Relaxed structures: P42/ncm AuI(001) on I-42d CdGeAs2(110)

8 cells of AuI(001) on 3 of CdGeAs2(110), with [010] along [1-10]; the film is strained by −1.2% and −1.5% in the plane and +1.5% along its normal. The learned potential PET-MAD placed the film on the substrate, for up to three pairs of terminations. DFT then relaxed up to 6 Å on each side of the interface, with the rest of the substrate held and the rest of the film rigid, and the same atoms of each slab alone.

The interface (66 As, 48 Au, 33 Cd, 33 Ge and 48 I atoms), relaxed in r2SCAN+rVV10:
228
Lattice="5.0494 6.7489 0 -16.0553 6.7489 0 0 0 57.6" pbc="T T F"
As -11.475 6.119 7.15
As -4.44 6.119 7.15
As 2.595 6.119 7.15
As -0.196 2.528 7.57
As -9.217 9.277 7.57
As -2.182 9.277 7.57
Cd -4.831 3.675 8.024
Cd 2.204 3.675 8.024
Cd -6.816 10.424 8.024
Ge -9.505 6.911 8.077
Ge -2.47 6.911 8.077
Ge 4.565 6.911 8.077
As -7.935 5.865 9.573
As -0.9 5.865 9.573
Cd -12.451 6.717 9.593
Cd -5.416 6.717 9.593
Cd 1.619 6.717 9.593
As -9.921 12.614 9.573
Ge -8.061 3.418 9.681
Ge -1.026 3.418 9.681
Ge -10.046 10.167 9.681
As -3.326 2.598 9.87
As -12.347 9.347 9.87
As -5.312 9.347 9.87
As 0.17 2.644 11.694
As -8.85 9.393 11.694
As -1.815 9.393 11.694
Cd 0.008 0.012 11.831
Ge -4.537 3.364 11.829
Ge 2.498 3.364 11.829
Cd -9.013 6.761 11.831
Cd -1.978 6.761 11.831
Ge -6.522 10.113 11.829
As -11.481 5.811 11.912
As -4.446 5.811 11.912
As 2.589 5.811 11.912
As -3.455 2.434 13.801
As -12.476 9.183 13.801
As -5.441 9.183 13.801
Cd -8.028 3.374 13.922
Cd -0.993 3.374 13.922
Ge -12.538 6.749 13.922
Ge -5.503 6.749 13.922
Ge 1.532 6.749 13.922
Cd -10.013 10.123 13.922
As -7.821 6.002 14.043
As -0.786 6.002 14.043
As -9.806 12.751 14.043
As -11.338 6.002 15.909
As -4.303 6.002 15.909
As 2.732 6.002 15.909
Ge 0 0 16.029
Cd -4.51 3.374 16.029
Cd 2.525 3.374 16.029
Ge -9.02 6.749 16.029
Ge -1.985 6.749 16.029
Cd -6.496 10.123 16.029
As 0.062 2.434 16.15
As -8.958 9.183 16.15
As -1.923 9.183 16.15
As -7.965 5.809 18.016
As -0.93 5.809 18.016
As -9.951 12.557 18.016
Ge -8.028 3.374 18.137
Ge -0.993 3.374 18.137
Cd -12.538 6.749 18.137
Cd -5.503 6.749 18.137
Cd 1.532 6.749 18.137
Ge -10.013 10.123 18.137
As -3.31 2.628 18.257
As -12.331 9.377 18.257
As -5.296 9.377 18.257
As 0.207 2.628 20.123
As -8.813 9.376 20.123
As -1.778 9.376 20.123
Cd 0 0 20.244
Ge -4.51 3.374 20.244
Ge 2.525 3.374 20.244
Cd -9.02 6.749 20.244
Cd -1.985 6.749 20.244
Ge -6.496 10.123 20.244
As -11.483 5.809 20.364
As -4.448 5.809 20.364
As 2.587 5.809 20.364
As -3.455 2.434 22.23
As -12.476 9.183 22.23
As -5.441 9.183 22.23
Cd -8.028 3.374 22.351
Cd -0.993 3.374 22.351
Ge -12.538 6.749 22.351
Ge -5.503 6.749 22.351
Ge 1.532 6.749 22.351
Cd -10.013 10.123 22.351
As -7.821 6.002 22.472
As -0.786 6.002 22.472
As -9.806 12.751 22.472
Ge 0.007 0.026 24.445
Cd -4.533 3.38 24.439
Cd 2.502 3.369 24.444
As -11.333 6.011 24.359
As -4.305 6.018 24.366
As 2.738 6.008 24.352
Ge -9.007 6.771 24.448
Ge -1.983 6.771 24.442
Cd -6.514 10.117 24.447
As 0.035 2.462 24.588
As -8.983 9.21 24.588
As -1.943 9.206 24.583
As -7.937 5.827 26.422
As -0.936 5.846 26.429
As -9.961 12.596 26.439
Ge -8.044 3.388 26.595
Ge -1.025 3.409 26.593
Cd 1.567 6.656 26.65
Ge -10.046 10.155 26.593
As -3.33 2.572 26.684
Cd -5.431 6.634 26.714
Cd -12.508 6.664 26.657
As -12.36 9.334 26.701
As -5.303 9.304 26.688
Ge -6.744 10.537 28.15
Ge -4.754 3.778 28.186
Ge 2.247 3.809 28.172
Cd -0.418 0.261 28.292
Cd -9.373 6.99 28.282
Cd -2.326 6.979 28.357
As 0.055 2.871 28.715
As -8.938 9.61 28.703
As -1.904 9.604 28.715
As -11.629 5.909 29.077
As -4.579 5.885 29.147
As 2.373 5.933 29.105
I -3.526 2.524 31.691
I -1.038 5.897 31.657
I -6.99 5.174 31.849
I -4.436 8.586 31.768
I 2.341 3.352 31.939
I 4.913 6.707 31.86
I -10.33 7.699 31.966
I -7.831 11.035 32.045
Au -5.023 2.38 33.867
Au -2.122 2.765 33.928
Au -2.509 5.765 33.851
Au 0.4 6.145 33.875
Au -2.913 8.748 33.919
Au -5.432 5.38 33.954
Au 3.353 6.54 33.984
Au -5.835 8.327 34.007
Au 0.798 3.153 34.053
Au -8.395 4.947 34.064
Au -14.795 6.965 34.092
Au -11.799 7.421 34.142
Au -8.823 7.879 34.121
Au -12.278 10.338 34.139
Au -9.306 10.781 34.2
Au -6.29 11.254 34.156
I -3.904 5.575 36.091
I 1.807 6.333 36.105
I -1.409 8.947 36.075
I -0.738 2.956 36.175
I -7.26 8.092 36.222
I -9.811 4.73 36.285
I -13.331 7.199 36.271
I -10.831 10.582 36.329
I -3.567 2.583 38.979
I 2.34 3.426 38.979
I -6.95 5.113 38.979
I -1.042 5.957 38.979
I 4.865 6.801 38.979
I -10.332 7.644 38.979
I -4.425 8.488 38.979
I -7.808 11.019 38.979
Au -0.393 1.531 41.149
Au -3.776 4.062 41.149
Au 2.132 4.905 41.149
Au -13.066 5.749 41.149
Au -7.158 6.593 41.149
Au -1.251 7.436 41.149
Au -10.541 9.123 41.149
Au -4.634 9.967 41.149
Au -6.728 3.642 41.152
Au -0.82 4.486 41.152
Au -10.11 6.173 41.152
Au -4.203 7.017 41.152
Au 1.704 7.861 41.152
Au -13.493 8.704 41.152
Au -7.586 9.548 41.152
Au -10.968 12.079 41.152
I -0.614 3.005 43.32
I -9.904 4.692 43.32
I -3.996 5.536 43.32
I 1.911 6.379 43.32
I -13.287 7.223 43.32
I -7.379 8.066 43.32
I -1.472 8.91 43.32
I -10.762 10.597 43.32
I -3.563 2.593 46.083
I 2.344 3.436 46.083
I -6.946 5.124 46.083
I -1.038 5.967 46.083
I 4.869 6.811 46.083
I -10.329 7.654 46.083
I -4.421 8.498 46.083
I -7.804 11.029 46.083
Au -5.045 2.378 48.266
Au -2.087 2.798 48.271
Au 0.862 3.221 48.266
Au -8.428 4.909 48.266
Au -5.469 5.328 48.271
Au -2.52 5.752 48.266
Au 0.438 6.172 48.271
Au 3.387 6.596 48.266
Au -14.759 7.016 48.271
Au -11.81 7.44 48.266
Au -8.852 7.859 48.271
Au -5.903 8.283 48.266
Au -2.945 8.703 48.271
Au -12.235 10.39 48.271
Au -9.286 10.814 48.266
Au -6.327 11.234 48.271
I -0.61 3.014 50.456
I -9.9 4.702 50.456
I -3.993 5.545 50.456
I 1.915 6.389 50.456
I -13.283 7.232 50.456
I -7.375 8.076 50.456
I -1.468 8.92 50.456
I -10.758 10.607 50.456

The strained slab of P42/ncm AuI(001) alone (48 Au and 48 I atoms), relaxed in r2SCAN+rVV10:
96
Lattice="5.0494 6.7489 0 -16.0553 6.7489 0 0 0 32" pbc="T T F"
I -3.564 2.586 6.712
I 2.344 3.43 6.712
I -6.946 5.117 6.712
I -1.039 5.961 6.712
I 4.869 6.804 6.712
I -10.329 7.648 6.712
I -4.422 8.492 6.712
I -7.804 11.022 6.712
Au -5.039 2.373 8.886
Au -2.089 2.794 8.887
Au 0.869 3.216 8.886
Au -8.421 4.904 8.886
Au -5.472 5.325 8.887
Au -2.514 5.747 8.886
Au 0.435 6.169 8.887
Au 3.393 6.591 8.886
Au -14.762 7.012 8.887
Au -11.804 7.434 8.886
Au -8.855 7.856 8.887
Au -5.897 8.278 8.886
Au -2.947 8.7 8.887
Au -12.237 10.387 8.887
Au -9.279 10.809 8.886
Au -6.33 11.23 8.887
I -0.61 3.006 11.056
I -9.9 4.693 11.056
I -3.993 5.537 11.056
I 1.915 6.381 11.056
I -13.283 7.224 11.056
I -7.375 8.068 11.056
I -1.468 8.911 11.056
I -10.758 10.598 11.056
I -3.567 2.585 13.82
I 2.34 3.429 13.82
I -6.95 5.116 13.82
I -1.043 5.96 13.82
I 4.864 6.803 13.82
I -10.333 7.647 13.82
I -4.426 8.491 13.82
I -7.808 11.021 13.82
Au -0.393 1.534 15.99
Au -6.728 3.645 15.992
Au -3.776 4.065 15.99
Au -0.821 4.489 15.992
Au 2.131 4.908 15.99
Au -13.066 5.752 15.99
Au -10.111 6.176 15.992
Au -7.159 6.596 15.99
Au -4.203 7.02 15.992
Au -1.251 7.439 15.99
Au 1.704 7.863 15.992
Au -13.493 8.707 15.992
Au -10.541 9.126 15.99
Au -7.586 9.551 15.992
Au -4.634 9.97 15.99
Au -10.969 12.081 15.992
I -0.614 3.008 18.16
I -9.904 4.695 18.16
I -3.997 5.538 18.16
I 1.911 6.382 18.16
I -13.287 7.226 18.16
I -7.38 8.069 18.16
I -1.472 8.913 18.16
I -10.762 10.6 18.16
I -3.563 2.596 20.924
I 2.344 3.439 20.924
I -6.946 5.127 20.924
I -1.039 5.97 20.924
I 4.869 6.814 20.924
I -10.329 7.657 20.924
I -4.421 8.501 20.924
I -7.804 11.032 20.924
Au -5.045 2.381 23.107
Au -2.087 2.8 23.112
Au 0.862 3.224 23.107
Au -8.428 4.912 23.107
Au -5.47 5.331 23.112
Au -2.521 5.755 23.107
Au 0.438 6.175 23.112
Au 3.387 6.599 23.107
Au -14.76 7.019 23.112
Au -11.811 7.442 23.107
Au -8.852 7.862 23.112
Au -5.903 8.286 23.107
Au -2.945 8.706 23.112
Au -12.235 10.393 23.112
Au -9.286 10.817 23.107
Au -6.328 11.236 23.112
I -0.61 3.017 25.297
I -9.9 4.704 25.297
I -3.993 5.548 25.297
I 1.914 6.392 25.297
I -13.283 7.235 25.297
I -7.376 8.079 25.297
I -1.468 8.922 25.297
I -10.758 10.61 25.297
